Relaxed surfaces of GaTe2Pr3 (C2/m)

Miller indices refer to the conventional cell with roughly a = 7.8 Å, b = 13.4 Å, c = 7.7 Å, beta = 109.6°. A slab's termination, or an adsorbate's site, needn't be the most stable one. Unless it was free, the lattice is the bulk crystal's, which may come from another functional.

A (10-1) slab (8 Ga, 24 Pr and 16 Te atoms), relaxed in r2SCAN+rVV10:
48
Lattice="8.9986 0 0 0 13.3167 0 0 0 25.2568" pbc="T T F"
Te 0.036 6.658 7.621
Te 4.522 2.179 7.747
Te 4.495 6.658 7.736
Te 4.522 11.138 7.747
Ga 0.041 2.199 7.941
Ga 0.041 11.117 7.941
Pr 2.162 0 8.002
Pr 6.903 0 7.963
Pr 2.185 4.337 8.008
Pr 2.185 8.98 8.008
Pr 6.831 4.379 8.131
Pr 6.831 8.938 8.131
Pr 8.962 2.309 10.931
Pr 8.962 11.008 10.931
Pr 4.733 6.658 11.006
Pr 8.856 6.658 11.007
Te 2.312 0 11.093
Te 6.785 0 11.063
Pr 4.619 2.303 11.123
Ga 6.783 4.437 11.085
Te 2.295 4.522 11.102
Te 2.295 8.795 11.102
Ga 6.783 8.88 11.085
Pr 4.619 11.014 11.123
Pr 6.767 4.355 14.134
Pr 6.767 8.961 14.134
Pr 2.53 0 14.25
Te 0.092 2.136 14.155
Ga 4.603 2.221 14.172
Te 0.076 6.658 14.164
Te 4.601 6.658 14.194
Ga 4.603 11.095 14.172
Te 0.092 11.181 14.155
Pr 6.653 0 14.251
Pr 2.424 4.349 14.326
Pr 2.424 8.968 14.326
Pr 4.555 2.279 17.126
Pr 4.555 11.038 17.126
Pr 0.203 2.321 17.249
Pr 0.203 10.996 17.249
Ga 2.346 4.459 17.316
Pr 0.225 6.658 17.255
Pr 4.483 6.658 17.294
Ga 2.346 8.858 17.316
Te 6.891 0 17.521
Te 6.864 4.48 17.51
Te 6.864 8.837 17.51
Te 2.351 0 17.636

A (131) slab (8 Ga, 24 Pr and 16 Te atoms), relaxed in r2SCAN+rVV10:
48
Lattice="10.0256 0 0 4.1178 11.9674 0 0 0 25.2731" pbc="T T F"
Te 8.589 10.46 7.632
Te 4.571 8.452 7.709
Te 8.434 0.483 7.793
Te 6.523 4.465 7.769
Ga 2.476 2.522 7.948
Ga 10.589 6.435 7.937
Pr 5.349 1.527 8.012
Pr 9.618 3.516 7.983
Pr 3.439 5.426 8.027
Pr 11.539 9.319 8.008
Pr 7.645 7.438 8.139
Pr 5.604 11.543 8.137
Pr 2.483 2.367 10.938
Pr 10.428 6.516 10.927
Pr 4.715 8.54 11.011
Pr 8.453 10.395 11.007
Pr 8.637 0.449 11.127
Te 5.574 1.473 11.083
Te 9.531 3.479 11.083
Pr 6.562 4.598 11.132
Te 3.494 5.503 11.142
Ga 7.537 7.488 11.089
Te 11.593 9.471 11.106
Ga 5.605 11.441 11.079
Te 10.649 6.465 14.131
Pr 7.581 7.369 14.141
Pr 5.506 11.519 14.146
Ga 8.538 0.526 14.194
Te 2.551 2.497 14.167
Ga 6.607 4.479 14.185
Te 4.613 8.488 14.19
Te 8.569 10.494 14.19
Pr 5.69 1.572 14.266
Pr 9.428 3.427 14.263
Pr 3.715 5.452 14.346
Pr 11.66 9.601 14.335
Pr 8.54 0.425 17.136
Pr 6.499 4.529 17.134
Pr 10.704 6.542 17.247
Pr 2.604 2.648 17.265
Ga 3.555 5.533 17.336
Pr 4.525 8.451 17.29
Ga 11.667 9.446 17.325
Pr 8.795 10.44 17.261
Te 7.621 7.502 17.504
Te 5.71 11.485 17.481
Te 5.555 1.507 17.641
Te 9.572 3.515 17.564
